Relaxed structures: Ba3SrPo4

In Ba3SrPo4, every Ba atom was replaced by Ca or Pb. Each began in the structure of Ba3SrPo4, and the atoms and the lattice relaxed within its symmetry.

Ba3SrPo4 (Pm-3m), relaxed in LAK (VASP):
{"group": "Pm-3m", "cell": {"a": 7.229}, "sites": [["Ba", "3c", 0, 0.5, 0.5], ["Po", "1b", 0.5, 0.5, 0.5], ["Po", "3d", 0, 0, 0.5], ["Sr", "1a", 0, 0, 0]]}

Ba3SrPo4 (Pm-3m), relaxed in vdW-DF-C09 (SIESTA):
{"group": "Pm-3m", "cell": {"a": 7.0}, "sites": [["Ba", "3c", 0, 0.5, 0.5], ["Po", "1b", 0.5, 0.5, 0.5], ["Po", "3d", 0, 0, 0.5], ["Sr", "1a", 0, 0, 0]]}

SrCa3Po4 (Pm-3m), relaxed in PBEsol (VASP):
{"group": "Pm-3m", "cell": {"a": 6.54}, "sites": [["Ca", "3c", 0, 0.5, 0.5], ["Po", "1b", 0.5, 0.5, 0.5], ["Po", "3d", 0, 0, 0.5], ["Sr", "1a", 0, 0, 0]]}

SrCa3Po4 (Pm-3m), relaxed in r2SCAN (VASP):
{"group": "Pm-3m", "cell": {"a": 6.631}, "sites": [["Ca", "3c", 0, 0.5, 0.5], ["Po", "1b", 0.5, 0.5, 0.5], ["Po", "3d", 0, 0, 0.5], ["Sr", "1a", 0, 0, 0]]}

SrCa3Po4 (Pm-3m), relaxed in LAK (VASP):
{"group": "Pm-3m", "cell": {"a": 6.717}, "sites": [["Ca", "3c", 0, 0.5, 0.5], ["Po", "1b", 0.5, 0.5, 0.5], ["Po", "3d", 0, 0, 0.5], ["Sr", "1a", 0, 0, 0]]}

SrCa3Po4 (Pm-3m), relaxed in vdW-DF-C09 (SIESTA):
{"group": "Pm-3m", "cell": {"a": 6.543}, "sites": [["Ca", "3c", 0, 0.5, 0.5], ["Po", "1b", 0.5, 0.5, 0.5], ["Po", "3d", 0, 0, 0.5], ["Sr", "1a", 0, 0, 0]]}

SrPb3Po4 (Pm-3m), relaxed in PBEsol (VASP):
{"group": "Pm-3m", "cell": {"a": 6.624}, "sites": [["Pb", "3c", 0, 0.5, 0.5], ["Po", "1b", 0.5, 0.5, 0.5], ["Po", "3d", 0, 0, 0.5], ["Sr", "1a", 0, 0, 0]]}

SrPb3Po4 (Pm-3m), relaxed in r2SCAN (VASP):
{"group": "Pm-3m", "cell": {"a": 6.72}, "sites": [["Pb", "3c", 0, 0.5, 0.5], ["Po", "1b", 0.5, 0.5, 0.5], ["Po", "3d", 0, 0, 0.5], ["Sr", "1a", 0, 0, 0]]}

SrPb3Po4 (Pm-3m), relaxed in LAK (VASP):
{"group": "Pm-3m", "cell": {"a": 6.885}, "sites": [["Pb", "3c", 0, 0.5, 0.5], ["Po", "1b", 0.5, 0.5, 0.5], ["Po", "3d", 0, 0, 0.5], ["Sr", "1a", 0, 0, 0]]}

SrPb3Po4 (Pm-3m), relaxed in vdW-DF-C09 (SIESTA):
{"group": "Pm-3m", "cell": {"a": 6.651}, "sites": [["Pb", "3c", 0, 0.5, 0.5], ["Po", "1b", 0.5, 0.5, 0.5], ["Po", "3d", 0, 0, 0.5], ["Sr", "1a", 0, 0, 0]]}
